Relaxed structures from a DFT study of interstitial H in amorphous InGaZnO4 of low density (5.53 g/cm³)

They can include metastable forms and reference structures, such as a clean host or a free molecule. Learned potentials proposed many of the starting structures, and made any amorphous part.

A periodic cell (24 Ga, 1 H, 24 In, 96 O and 24 Zn atoms, charge +1), relaxed in r2SCAN:
169
Lattice="13.1425 0 0 0 13.1425 0 0 0 13.1425" pbc="T T T"
O 3.676 0.064 0.069
Zn 5.457 4.359 0.149
Zn 10.302 6.509 0.219
O 11.23 1.196 0.342
Zn 7.581 2.072 0.27
O 12.026 7.391 0.29
O 5.433 10.759 0.378
O 3.636 5.054 0.624
O 11.217 4.579 0.667
In 11.847 9.444 0.9
Ga 6.671 12.092 0.919
Ga 2.418 8.272 1.002
Ga 8.489 9.675 1.034
O 2.647 10.099 1.137
O 4.237 7.837 1.153
O 7.109 8.393 1.209
O 0.732 12.937 1.197
Zn 2.401 3.59 1.317
In 12.955 5.673 1.416
O 6.259 5.447 1.501
Ga 5.441 9.235 1.476
O 8.162 11.347 1.586
Ga 12.232 0.457 1.659
In 9.454 4.099 1.847
O 9.142 6.188 1.833
O 10.039 9.022 1.752
Zn 3.957 0.568 1.902
Ga 4.541 6.133 1.984
H 10.341 11.997 1.962
O 8.161 2.36 2.122
O 11.305 11.963 2.104
Ga 7.358 6.782 2.182
O 1.417 7.276 2.227
O 5.907 0.019 2.278
O 3.599 2.385 2.312
In 1.525 11.336 2.305
O 13.11 9.723 2.535
O 0.99 4.297 2.566
O 12.178 1.689 3.019
O 12.003 6.8 3.083
O 5.659 9.895 3.178
O 3.306 12.375 3.28
O 3.638 5.13 3.381
O 5.41 7.002 3.439
In 10.044 7.781 3.369
Ga 0.25 8.071 3.435
In 6.934 1.552 3.546
O 10.315 3.955 3.72
Ga 3.951 3.322 3.807
O 7.984 7.498 3.797
In 5.293 11.759 3.912
O 0.586 12.079 3.98
In 10.405 1.897 4.144
Ga 1.652 5.158 4.13
In 11.844 11.273 4.194
In 0.13 2.791 4.363
O 10.739 9.574 4.424
O 5.61 2.99 4.467
Zn 11.413 5.38 4.546
Zn 6.26 8.564 4.488
O 2.342 3.438 4.842
Ga 4.135 6.554 4.767
O 6.12 0.245 4.945
O 10.81 13.004 4.853
O 8.561 1.533 5.019
O 0.01 4.752 5.038
O 2.281 6.619 5.007
In 2.227 12.918 5.031
O 0.221 8.381 5.236
O 10.334 6.833 5.329
Zn 8.367 6.61 5.557
O 4.501 8.207 5.614
O 0.905 1.282 5.794
O 11.615 2.37 5.837
O 5.251 10.925 5.841
Zn 9.123 12.833 5.832
O 3.591 1.294 5.92
Zn 6.035 4.208 6.047
O 7.938 11.425 5.971
In 11.445 8.557 6.055
Ga 5.397 1.333 6.233
O 4.847 5.617 6.2
O 7.933 4.87 6.297
O 7.258 8.103 6.273
Ga 2.276 2.45 6.449
Zn 8.354 2.845 6.41
O 2.462 11.468 6.376
Zn 1.471 7.493 6.521
In 12.08 0.39 6.637
In 3.681 9.83 6.587
O 12.322 11.385 6.618
Zn 8.093 9.716 6.912
O 6.474 2.582 7.037
Ga 6.43 11.766 6.966
In 5.596 7.272 7.288
O 9.913 9.401 7.383
Zn 0.911 10.852 7.373
Zn 11.581 3.253 7.534
O 1.947 9.131 7.601
O 10.08 13.016 7.607
O 5.519 0.075 7.656
O 9.533 3.167 7.947
O 2.169 3.243 8.013
O 11.974 8.036 7.986
Zn 10.805 11.17 7.996
O 1.425 6.647 8.288
O 4.68 8.89 8.305
In 8.242 4.99 8.395
O 7.04 10.721 8.394
O 12.18 1.445 8.513
O 12.43 4.579 8.504
Zn 1.236 4.796 8.684
O 6.598 6.227 8.744
Ga 10.261 8.105 8.698
O 9.866 6.276 8.78
In 9.668 1.358 9.04
O 1.252 11.764 9.045
Ga 0.174 7.68 9.142
Ga 5.896 0.948 9.226
O 7.652 0.871 9.649
O 5.003 2.587 9.559
In 2.869 8.743 9.592
Zn 3.06 2.723 9.678
Ga 11.325 5.416 9.663
O 11.447 10.707 9.701
In 5.826 9.916 9.789
Ga 0.083 1.285 10.011
In 2.985 12.313 9.988
O 7.653 4.082 10.24
O 9.537 8.803 10.172
O 1.976 1.19 10.296
O 3.771 7.081 10.329
O 0.886 8.951 10.26
Zn 5.656 6.71 10.37
O 12.337 6.748 10.417
O 4.861 13.123 10.437
O 3.957 10.401 10.518
O 2.221 4.331 10.554
Ga 5.939 3.617 10.72
In 0.165 10.968 10.708
O 10.432 4.438 10.898
O 6.6 8.352 10.896
O 9.982 1.469 11.055
O 12.757 2.804 11.05
Ga 10.298 10.296 11.164
Zn 8.273 0.086 11.29
O 12.861 13.105 11.273
Ga 8.319 8.126 11.406
O 5.233 5.139 11.463
O 9.596 11.939 11.548
Ga 8.748 4.729 11.553
Ga 1.006 3.684 11.816
O 1.979 11.664 11.786
In 3.044 5.912 11.863
Zn 11.04 13.108 11.941
Zn 0.208 7.19 11.988
O 8.791 6.481 12.085
Zn 5.114 0.833 12.182
O 11.902 10.318 12.242
In 11.009 2.932 12.295
O 5.907 2.679 12.402
In 1.596 0.474 12.543
O 1.998 7.689 12.484
O 9.026 9.443 12.453
O 0.823 5.272 12.718
O 7.001 0.268 12.777
Zn 3.603 11.099 12.769
O 1.714 2.503 13.023
O 8.825 3.535 12.965

A periodic cell (24 Ga, 1 H, 24 In, 96 O and 24 Zn atoms, charge +1), relaxed in HSE06:
169
Lattice="13.1425 0 0 0 13.1425 0 0 0 13.1425" pbc="T T T"
O 3.665 0.083 0.102
Zn 5.443 4.38 0.117
Zn 10.283 6.471 0.228
O 11.248 1.212 0.343
Zn 7.565 2.085 0.274
O 12.007 7.358 0.292
O 5.417 10.769 0.404
O 3.628 5.074 0.596
O 11.203 4.559 0.682
In 11.842 9.39 0.885
Ga 6.66 12.098 0.942
Ga 2.398 8.27 1.004
Ga 8.487 9.676 1.028
O 4.218 7.861 1.171
O 7.103 8.404 1.218
O 2.604 10.098 1.168
O 0.728 12.945 1.217
Zn 2.397 3.598 1.299
In 12.938 5.652 1.419
O 6.246 5.467 1.47
Ga 5.439 9.242 1.493
O 8.152 11.342 1.58
Ga 12.233 0.485 1.674
O 9.12 6.164 1.835
O 10.036 9.027 1.751
Zn 3.946 0.578 1.939
In 9.443 4.085 1.851
Ga 4.539 6.147 1.96
H 10.34 12.031 1.993
O 8.132 2.38 2.122
Ga 7.348 6.783 2.176
O 1.396 7.28 2.227
O 11.296 12.02 2.158
O 5.903 0.024 2.297
O 3.595 2.403 2.302
In 1.485 11.332 2.322
O 13.089 9.712 2.507
O 0.997 4.312 2.552
O 12.193 1.699 3.048
O 11.979 6.803 3.064
O 5.666 9.923 3.182
O 3.295 12.377 3.303
O 3.639 5.149 3.355
O 5.426 7.003 3.415
In 10.04 7.798 3.367
Ga 0.224 8.072 3.421
In 6.938 1.566 3.556
O 10.306 3.94 3.715
Ga 3.96 3.347 3.781
O 7.995 7.499 3.783
In 5.285 11.775 3.925
O 0.588 12.035 4.015
Ga 1.658 5.16 4.112
In 10.431 1.906 4.182
In 11.825 11.296 4.217
In 0.145 2.79 4.387
O 5.625 3.025 4.411
O 10.761 9.579 4.433
Zn 11.41 5.376 4.519
Zn 6.269 8.569 4.468
Ga 4.14 6.567 4.74
O 2.359 3.445 4.83
O 6.123 0.262 4.942
O 10.82 13.019 4.89
O 8.577 1.545 5.013
O 0.014 4.75 5.006
O 2.293 6.609 4.998
In 2.223 12.906 5.047
O 0.2 8.351 5.222
O 10.338 6.839 5.31
Zn 8.376 6.611 5.544
O 4.511 8.219 5.575
O 0.929 1.289 5.783
O 5.247 10.946 5.846
O 3.605 1.289 5.926
O 11.64 2.371 5.858
Zn 9.125 12.854 5.856
Zn 6.047 4.213 6.002
O 7.946 11.44 5.989
In 11.442 8.537 6.052
O 4.866 5.63 6.16
Ga 5.402 1.314 6.253
O 7.945 4.875 6.305
O 7.271 8.108 6.258
Ga 2.302 2.456 6.435
Zn 8.349 2.852 6.413
O 2.491 11.471 6.387
Zn 1.469 7.487 6.504
In 3.695 9.822 6.567
O 12.338 11.417 6.644
In 12.084 0.398 6.662
Zn 8.111 9.719 6.91
O 6.465 2.592 7.001
Ga 6.435 11.752 6.977
In 5.617 7.261 7.243
O 9.927 9.396 7.387
Zn 0.94 10.869 7.389
Zn 11.574 3.219 7.585
O 1.968 9.128 7.566
O 10.082 13.033 7.635
O 5.552 0.072 7.672
O 9.519 3.147 7.966
O 2.193 3.257 7.992
O 11.973 8.031 7.981
Zn 10.83 11.174 8.01
O 1.417 6.653 8.282
O 4.689 8.838 8.259
In 8.24 5 8.393
O 7.03 10.697 8.392
O 12.223 1.435 8.515
O 12.425 4.579 8.514
Zn 1.234 4.798 8.666
O 6.59 6.218 8.711
Ga 10.269 8.104 8.702
O 9.864 6.275 8.782
In 9.617 1.35 9.057
Ga 0.172 7.683 9.139
O 1.249 11.773 9.07
Ga 5.883 0.922 9.259
In 2.868 8.732 9.539
O 5.011 2.571 9.56
O 7.637 0.848 9.686
Zn 3.057 2.726 9.667
Ga 11.323 5.42 9.665
In 5.812 9.862 9.747
O 11.457 10.714 9.721
Ga 0.097 1.268 10.023
In 2.981 12.299 10.007
O 7.654 4.097 10.234
O 9.565 8.793 10.185
O 0.903 8.962 10.223
O 1.982 1.189 10.302
Zn 5.647 6.7 10.336
O 3.766 7.107 10.342
O 12.338 6.752 10.407
O 3.946 10.399 10.378
O 4.836 13.127 10.462
O 2.213 4.336 10.56
Ga 5.945 3.61 10.707
In 0.175 10.956 10.717
O 10.442 4.447 10.911
O 6.615 8.339 10.863
O 9.986 1.465 11.051
O 12.755 2.783 11.063
Ga 10.311 10.291 11.175
Zn 8.273 0.056 11.324
O 12.881 13.091 11.289
O 5.22 5.128 11.426
Ga 8.326 8.123 11.398
Ga 8.752 4.723 11.55
O 9.618 11.933 11.566
Ga 1.005 3.67 11.813
In 3.039 5.918 11.844
O 2 11.663 11.803
Zn 11.054 13.119 11.943
Zn 0.191 7.132 12.001
O 8.787 6.476 12.072
Zn 5.106 0.838 12.2
O 11.915 10.287 12.249
In 11.007 2.931 12.292
O 5.907 2.688 12.393
O 9.015 9.44 12.449
O 1.975 7.66 12.498
In 1.59 0.469 12.556
O 0.789 5.244 12.724
O 6.992 0.266 12.796
Zn 3.577 11.152 12.875
O 1.716 2.492 13.013
O 8.83 3.531 12.959

A periodic cell (24 Ga, 24 In, 96 O and 24 Zn atoms), relaxed in r2SCAN:
168
Lattice="13.1425 0 0 0 13.1425 0 0 0 13.1425" pbc="T T T"
O 3.708 0.063 0.09
Zn 5.35 4.385 0.06
Zn 9.988 7.15 0.234
Zn 7.524 2.095 0.27
O 5.404 10.741 0.312
O 11.286 1.061 0.386
O 11.869 7.429 0.37
O 3.557 5.102 0.569
O 11.293 4.247 0.774
Ga 6.611 12.092 0.882
Ga 8.361 9.627 0.972
In 11.758 9.801 1.13
In 12.793 5.648 1.249
O 4.054 7.854 1.227
O 6.973 8.373 1.196
Zn 2.359 3.599 1.253
Ga 2.189 8.368 1.262
O 2.822 10.149 1.304
O 0.917 13.037 1.297
O 6.177 5.442 1.44
Ga 5.29 9.248 1.466
O 8.058 11.277 1.528
Ga 12.296 0.325 1.701
O 9.942 8.965 1.684
In 9.446 4.147 1.793
O 9.043 6.226 1.771
Zn 3.944 0.62 1.92
Ga 4.479 6.153 1.927
O 8.115 2.416 2.102
O 11.75 11.713 2.134
O 3.66 2.464 2.221
Ga 7.229 6.78 2.217
O 0.387 9.401 2.209
O 5.908 0.032 2.266
In 1.576 11.362 2.374
O 0.948 4.262 2.469
O 1.479 7.016 2.53
O 11.921 6.753 3.023
O 12.254 1.592 3.067
O 5.609 9.909 3.155
O 3.621 5.171 3.34
In 10.017 7.732 3.322
O 5.458 6.982 3.396
Ga 0.152 7.99 3.44
O 3.341 12.468 3.35
In 6.951 1.574 3.539
O 10.241 4 3.717
Ga 3.929 3.355 3.762
O 7.974 7.525 3.797
Ga 1.633 5.409 3.861
In 5.316 11.788 3.888
In 10.484 1.965 4.141
In 0.245 2.888 4.23
O 11.052 9.49 4.213
O 0.763 11.784 4.196
In 11.873 11.381 4.263
O 5.587 2.993 4.44
Zn 11.415 5.368 4.514
Zn 6.264 8.595 4.461
O 2.339 3.405 4.768
Ga 4.181 6.536 4.759
O 0.063 4.861 4.897
O 10.842 13.072 4.889
O 6.162 0.259 4.956
O 8.616 1.573 4.993
In 2.301 12.905 5.146
O 2.381 6.492 5.159
O 0.241 8.264 5.238
O 10.34 6.854 5.311
Zn 8.39 6.632 5.556
O 4.558 8.211 5.567
O 0.93 1.276 5.777
O 11.689 2.477 5.833
O 5.302 10.903 5.802
Zn 9.139 12.919 5.858
O 3.626 1.318 5.997
Zn 6.107 4.187 5.982
In 11.478 8.552 6.007
O 8.007 11.456 5.97
Ga 5.433 1.361 6.245
O 4.961 5.615 6.16
O 7.982 4.899 6.314
O 7.312 8.13 6.282
Ga 2.285 2.499 6.404
Zn 8.437 2.882 6.392
Zn 1.497 7.444 6.537
In 12.131 0.481 6.639
In 3.721 9.815 6.572
O 12.339 11.438 6.627
O 2.631 11.573 6.619
Zn 8.125 9.746 6.926
Ga 6.462 11.79 6.91
O 6.554 2.596 7.003
In 5.679 7.244 7.257
O 9.971 9.428 7.311
Zn 0.946 10.899 7.362
O 1.932 9.148 7.529
O 5.585 0.084 7.647
Zn 11.628 3.318 7.564
O 10.109 13.054 7.625
O 9.577 3.18 7.959
O 2.183 3.282 7.98
O 11.977 8.024 7.958
Zn 10.844 11.21 7.999
O 4.651 8.756 8.27
O 7.01 10.707 8.345
In 8.234 4.995 8.418
O 1.476 6.702 8.39
O 12.2 1.479 8.527
O 12.444 4.665 8.565
Ga 10.258 8.109 8.648
Zn 1.264 4.814 8.735
O 6.591 6.243 8.804
O 9.855 6.288 8.807
O 1.131 11.837 9.049
In 9.666 1.388 9.065
Ga 0.112 7.64 9.171
Ga 5.92 0.883 9.262
O 5.03 2.532 9.543
In 2.803 8.666 9.485
Zn 3.076 2.742 9.648
O 7.683 0.789 9.684
Ga 11.312 5.453 9.75
In 5.742 9.924 9.697
O 11.413 10.694 9.728
In 2.946 12.312 9.922
Ga 0.095 1.218 10.015
O 9.411 8.864 10.043
O 7.719 4.001 10.219
O 3.837 10.404 10.241
O 1.991 1.172 10.262
O 0.836 8.947 10.269
Zn 5.512 6.707 10.395
O 4.854 13.061 10.437
O 2.199 4.34 10.52
O 12.213 6.877 10.484
O 3.649 7.181 10.59
Ga 5.98 3.59 10.683
In 0.149 10.972 10.709
O 10.463 4.374 10.918
O 6.48 8.391 10.854
O 10.001 1.363 11.088
O 12.753 2.708 11.075
Ga 8.206 8.086 11.231
Ga 10.293 10.187 11.174
Zn 8.331 0.01 11.335
O 12.864 13.047 11.309
O 5.277 5.099 11.387
Ga 8.78 4.712 11.556
O 9.61 11.798 11.712
Ga 1.015 3.625 11.765
O 2.003 11.641 11.786
In 2.681 6.078 12.014
O 8.716 6.487 11.972
Zn 13 7.94 12.011
Zn 11.04 13.024 12.003
Zn 5.108 0.836 12.155
O 11.962 9.979 12.212
In 11.022 2.836 12.347
O 5.881 2.666 12.379
O 9.056 9.187 12.45
In 1.637 0.457 12.551
O 0.815 5.184 12.697
O 7 0.261 12.756
O 1.646 7.812 12.772
O 1.821 2.472 12.932
O 8.819 3.506 12.942
Zn 3.566 11.153 12.861

A periodic cell (24 Ga, 24 In, 96 O and 24 Zn atoms), relaxed in HSE06:
168
Lattice="13.1425 0 0 0 13.1425 0 0 0 13.1425" pbc="T T T"
Zn 5.36 4.409 0.035
O 3.694 0.066 0.117
Zn 9.994 7.119 0.227
Zn 7.513 2.102 0.277
O 11.867 7.319 0.329
O 11.3 1.075 0.369
O 5.395 10.748 0.354
O 3.572 5.125 0.551
O 11.285 4.192 0.779
Ga 6.612 12.095 0.911
Ga 8.38 9.626 0.972
In 11.7 9.956 1.145
Zn 2.351 3.623 1.226
In 12.76 5.605 1.212
O 4.113 7.864 1.211
Ga 2.267 8.327 1.236
O 7.006 8.372 1.207
O 2.756 10.126 1.333
O 0.864 12.984 1.285
O 6.19 5.447 1.433
Ga 5.343 9.247 1.487
O 8.065 11.272 1.519
Ga 12.277 0.368 1.72
O 9.969 8.973 1.674
In 9.446 4.126 1.791
O 9.055 6.203 1.763
Zn 3.938 0.626 1.947
Ga 4.504 6.155 1.921
O 8.09 2.432 2.107
O 3.624 2.471 2.217
Ga 7.259 6.767 2.204
O 11.628 11.806 2.171
O 5.904 0.032 2.287
O 0.231 9.516 2.285
O 0.953 4.331 2.442
In 1.539 11.348 2.401
O 1.526 7.134 2.555
O 11.929 6.779 3.008
O 12.26 1.638 3.078
O 5.64 9.931 3.165
O 3.613 5.191 3.324
In 10.036 7.763 3.321
O 5.466 6.981 3.391
Ga 0.138 8.036 3.415
O 3.329 12.454 3.361
In 6.954 1.588 3.552
Ga 3.922 3.376 3.737
O 10.246 3.994 3.707
Ga 1.627 5.45 3.838
O 8 7.508 3.777
In 5.304 11.796 3.906
In 10.504 1.983 4.181
In 0.259 2.904 4.249
O 0.716 11.844 4.185
O 10.954 9.541 4.284
In 11.847 11.389 4.27
O 5.587 3.021 4.39
Zn 6.278 8.586 4.447
Zn 11.421 5.381 4.478
Ga 4.176 6.552 4.749
O 2.344 3.394 4.755
O 6.157 0.273 4.948
O 0.071 4.872 4.865
O 10.857 13.092 4.915
O 8.627 1.584 4.992
In 2.283 12.909 5.14
O 2.38 6.502 5.15
O 0.206 8.276 5.223
O 10.348 6.86 5.293
Zn 8.405 6.623 5.539
O 4.564 8.223 5.549
O 0.942 1.286 5.773
O 11.713 2.485 5.848
O 5.285 10.925 5.816
Zn 6.102 4.19 5.945
Zn 9.149 12.924 5.869
O 3.63 1.3 6.003
In 11.46 8.545 6.013
O 8.005 11.469 5.987
O 4.967 5.629 6.137
Ga 5.43 1.336 6.26
O 7.979 4.901 6.326
O 7.321 8.126 6.261
Ga 2.303 2.495 6.391
Zn 8.418 2.882 6.402
Zn 1.473 7.452 6.519
In 12.145 0.484 6.643
In 3.725 9.803 6.566
O 2.612 11.534 6.552
O 12.349 11.464 6.651
Zn 8.141 9.743 6.91
Ga 6.463 11.77 6.927
O 6.531 2.602 6.972
In 5.694 7.238 7.227
O 9.974 9.42 7.335
Zn 0.96 10.899 7.37
O 1.948 9.137 7.524
Zn 11.621 3.28 7.609
O 10.109 13.062 7.648
O 5.61 0.077 7.661
O 9.562 3.154 7.973
O 2.213 3.292 7.957
O 11.979 8.028 7.957
Zn 10.865 11.214 8.018
O 4.653 8.717 8.247
O 7 10.677 8.345
In 8.233 5.008 8.418
O 1.457 6.7 8.375
O 12.249 1.459 8.515
O 12.442 4.651 8.579
Zn 1.266 4.808 8.719
Ga 10.271 8.104 8.662
O 6.593 6.248 8.778
O 9.859 6.282 8.806
In 9.615 1.37 9.072
O 1.163 11.811 9.068
Ga 0.113 7.642 9.171
Ga 5.91 0.858 9.286
O 5.043 2.513 9.548
In 2.802 8.651 9.465
Zn 3.081 2.732 9.628
O 7.668 0.762 9.714
In 5.734 9.875 9.67
O 11.431 10.683 9.749
Ga 11.318 5.454 9.754
Ga 0.113 1.2 10.015
In 2.95 12.296 9.961
O 9.432 8.849 10.063
O 7.724 4.013 10.21
O 3.84 10.391 10.161
O 2 1.161 10.261
O 0.847 8.94 10.269
Zn 5.504 6.698 10.37
O 2.198 4.321 10.514
O 12.215 6.881 10.474
O 4.84 13.058 10.46
O 3.634 7.167 10.574
Ga 5.993 3.575 10.678
In 0.165 10.956 10.71
O 6.488 8.382 10.843
O 10.472 4.384 10.931
O 10.001 1.356 11.074
O 12.755 2.683 11.075
Ga 8.21 8.085 11.236
Ga 10.305 10.18 11.183
O 12.884 13.025 11.304
O 5.289 5.087 11.36
Zn 8.331 13.128 11.366
Ga 8.785 4.708 11.554
O 9.633 11.791 11.719
Ga 1.022 3.592 11.753
O 2.018 11.63 11.804
In 2.673 6.056 11.989
O 8.707 6.482 11.963
Zn 12.998 7.932 12.033
Zn 11.057 13.034 11.991
Zn 5.102 0.831 12.178
O 11.965 9.975 12.242
In 11.019 2.828 12.329
O 5.881 2.668 12.376
O 9.052 9.19 12.449
In 1.624 0.436 12.571
O 0.84 5.14 12.701
O 6.994 0.255 12.778
O 1.661 7.78 12.772
O 1.803 2.444 12.937
O 8.816 3.505 12.937
Zn 3.549 11.166 12.944

A periodic cell (24 Ga, 1 H, 24 In, 96 O and 24 Zn atoms, charge +1), relaxed in r2SCAN:
169
Lattice="13.1425 0 0 0 13.1425 0 0 0 13.1425" pbc="T T T"
O 3.701 0.079 0.088
Zn 5.379 4.39 0.064
Zn 10.026 7.232 0.242
O 11.268 1.096 0.34
Zn 7.57 2.088 0.266
O 11.922 7.423 0.347
O 5.395 10.753 0.333
O 3.586 5.103 0.575
Ga 6.615 12.099 0.887
O 11.491 4.059 0.96
Ga 8.412 9.653 0.993
O 4.169 7.857 1.127
Ga 2.35 8.345 1.067
In 11.735 9.93 1.114
O 7.05 8.369 1.183
O 2.688 10.151 1.234
Zn 2.341 3.636 1.279
In 13.008 5.855 1.306
O 0.841 12.995 1.259
O 6.228 5.431 1.45
H 11.918 3.406 1.549
Ga 5.39 9.238 1.451
O 8.053 11.285 1.553
Ga 12.248 0.349 1.682
O 9.989 8.957 1.683
In 9.393 4.147 1.845
O 9.117 6.214 1.753
Zn 3.935 0.614 1.922
Ga 4.514 6.149 1.921
O 8.131 2.398 2.111
O 11.53 11.824 2.088
Ga 7.29 6.772 2.192
O 5.899 0.035 2.266
O 3.593 2.444 2.256
O 1.45 7.245 2.297
In 1.547 11.378 2.399
O 0.949 4.358 2.524
O 0.084 9.693 2.551
O 12.183 1.749 2.94
O 11.997 6.789 3.084
O 5.635 9.894 3.15
O 3.637 5.164 3.342
O 3.333 12.428 3.33
O 5.446 7.003 3.372
In 10.061 7.771 3.362
Ga 0.237 8.061 3.45
In 6.937 1.552 3.537
O 10.269 3.99 3.715
Ga 3.959 3.356 3.757
O 8.003 7.485 3.777
In 5.314 11.766 3.887
In 10.429 1.929 4.127
Ga 1.632 5.185 4.081
O 0.659 12.052 4.123
In 11.856 11.322 4.163
In 0.156 2.781 4.364
O 5.613 3.001 4.423
O 10.799 9.571 4.354
Zn 11.432 5.382 4.53
Zn 6.267 8.575 4.458
Ga 4.149 6.549 4.717
O 2.348 3.446 4.793
O 10.851 13.049 4.84
O 6.135 0.248 4.954
O 8.584 1.544 4.995
O 0.018 4.745 5.036
O 2.305 6.577 5.042
In 2.295 12.933 5.119
O 10.351 6.844 5.329
O 0.226 8.342 5.253
Zn 8.396 6.611 5.547
O 4.523 8.2 5.552
O 0.934 1.309 5.813
O 11.627 2.396 5.843
O 5.28 10.899 5.804
Zn 9.15 12.845 5.796
O 7.969 11.432 5.931
O 3.623 1.339 5.953
Zn 6.082 4.198 5.989
In 11.456 8.588 6.032
O 4.891 5.602 6.131
Ga 5.427 1.348 6.248
O 7.282 8.102 6.249
O 7.967 4.881 6.309
Ga 2.304 2.51 6.432
Zn 8.407 2.86 6.389
Zn 1.472 7.468 6.524
O 2.572 11.533 6.524
In 12.1 0.399 6.632
In 3.706 9.808 6.562
O 12.319 11.381 6.626
Zn 8.103 9.724 6.882
Ga 6.449 11.783 6.906
O 6.526 2.597 7.007
In 5.641 7.222 7.235
O 9.922 9.398 7.355
Zn 0.931 10.885 7.361
O 1.935 9.143 7.55
O 5.554 0.073 7.649
Zn 11.608 3.265 7.571
O 10.088 12.999 7.587
O 9.553 3.151 7.961
O 2.215 3.294 8
O 11.953 8.01 7.961
Zn 10.814 11.158 7.993
O 1.446 6.673 8.334
O 4.658 8.763 8.252
O 7.023 10.708 8.332
In 8.232 4.973 8.414
O 12.191 1.433 8.508
O 12.427 4.608 8.576
Zn 1.242 4.801 8.733
Ga 10.239 8.074 8.664
O 6.576 6.207 8.765
O 9.851 6.253 8.851
In 9.638 1.324 9.014
O 1.156 11.861 9.028
Ga 0.126 7.649 9.141
Ga 5.909 0.88 9.259
In 2.818 8.685 9.5
O 5.046 2.539 9.561
O 7.671 0.758 9.669
Zn 3.092 2.742 9.671
In 5.756 9.915 9.678
O 11.414 10.721 9.733
Ga 11.339 5.446 9.761
In 2.959 12.319 9.934
Ga 0.103 1.21 9.991
O 9.434 8.842 10.076
O 0.832 8.971 10.231
O 1.993 1.184 10.278
O 7.75 4.029 10.263
O 3.86 10.408 10.256
Zn 5.537 6.696 10.364
O 2.186 4.321 10.534
O 12.264 6.862 10.469
O 3.667 7.129 10.488
O 4.855 13.076 10.454
Ga 6.003 3.597 10.693
In 0.161 10.991 10.685
O 6.489 8.383 10.845
O 9.982 1.336 11.035
O 12.752 2.715 11.043
O 10.525 4.466 11.05
Ga 10.31 10.186 11.169
Ga 8.208 8.104 11.263
Zn 8.317 13.12 11.317
O 12.859 13.054 11.296
O 5.255 5.096 11.386
Ga 8.798 4.76 11.593
O 9.604 11.784 11.729
Ga 0.995 3.617 11.79
O 2.005 11.653 11.774
In 2.748 6.007 11.935
O 8.706 6.517 12.031
Zn 13.035 7.956 11.974
Zn 11.039 13.009 11.977
Zn 5.122 0.848 12.168
O 11.986 9.984 12.207
In 10.996 2.784 12.254
O 5.932 2.677 12.394
O 9.093 9.196 12.47
In 1.622 0.46 12.554
O 1.737 7.793 12.605
O 0.86 5.175 12.734
O 7.014 0.263 12.759
Zn 3.563 11.168 12.863
O 1.752 2.472 12.994
O 8.913 3.524 12.977
